Relaxed point defects in YTa2N4 (Cmcm)

Each is one defect in a periodic cell, named by the atoms that it adds and removes. Nearby atoms may have rearranged, and its site needn't be the most stable one. Unless it was free, the lattice is the bulk crystal's, which may come from another functional.

Ag in place of one Y atom (AgN48Ta24Y11), relaxed in PBEsol:
84
Lattice="-9.2916 0 0 0 10.116 0 0 0 -10.2642" pbc="T T T"
N -6.195 0.008 -10.254
N -3.097 0.008 -10.254
N -7.756 5.049 -10.255
N -1.535 5.049 -10.255
Ta -6.174 3.766 -9.565
Ta -3.118 3.766 -9.565
Ta -7.76 8.819 -9.572
Ta -4.646 8.81 -9.558
Ta -1.531 8.819 -9.572
Ta 0 3.657 -9.497
N -7.708 2.386 -9.154
N -1.583 2.386 -9.154
N -4.646 2.345 -9.088
N -6.182 7.41 -9.114
N -3.11 7.41 -9.114
N 0 7.396 -9.112
Y -6.269 1.155 -7.698
Y -3.023 1.155 -7.698
Ag 0 1.162 -7.698
N -6.183 4.514 -7.698
N -3.109 4.514 -7.698
N 0 4.528 -7.698
Y -4.646 6.249 -7.698
Y -7.742 6.251 -7.698
Y -1.549 6.251 -7.698
N -7.728 9.459 -7.698
N -1.563 9.459 -7.698
N -4.646 9.569 -7.698
N -4.646 2.345 -6.308
N -6.182 7.41 -6.282
N -3.11 7.41 -6.282
N 0 7.396 -6.284
N -7.708 2.386 -6.242
N -1.583 2.386 -6.242
Ta 0 3.657 -5.899
Ta -6.174 3.766 -5.831
Ta -3.118 3.766 -5.831
Ta -7.76 8.819 -5.825
Ta -4.646 8.81 -5.838
Ta -1.531 8.819 -5.825
N -6.195 0.008 -5.142
N -3.097 0.008 -5.142
N -7.756 5.049 -5.141
N -1.535 5.049 -5.141
N -4.646 5.063 -5.115
N 0 10.05 -4.973
Ta -7.752 1.306 -4.432
Ta -4.646 1.336 -4.427
Ta -1.54 1.306 -4.432
Ta -6.193 6.379 -4.426
Ta -3.099 6.379 -4.426
Ta 0 6.362 -4.429
N -6.174 2.716 -3.962
N -3.117 2.716 -3.962
N 0 2.712 -3.973
N -7.744 7.746 -3.959
N -1.547 7.746 -3.959
N -4.646 7.782 -3.962
N -7.712 0.587 -2.566
N -4.646 0.567 -2.566
N -1.579 0.587 -2.566
Y -7.739 3.882 -2.566
Y -4.646 3.898 -2.566
Y -1.552 3.882 -2.566
N -6.193 5.622 -2.566
N -3.099 5.622 -2.566
N 0 5.604 -2.566
Y -6.192 8.947 -2.566
Y -3.099 8.947 -2.566
Y 0 8.974 -2.566
N -6.174 2.716 -1.17
N -3.117 2.716 -1.17
N 0 2.712 -1.159
N -7.744 7.746 -1.173
N -1.547 7.746 -1.173
N -4.646 7.782 -1.17
Ta -7.752 1.306 -0.7
Ta -4.646 1.336 -0.705
Ta -1.54 1.306 -0.7
Ta -6.193 6.379 -0.706
Ta -3.099 6.379 -0.706
Ta 0 6.362 -0.704
N 0 10.05 -0.159
N -4.646 5.063 -0.017
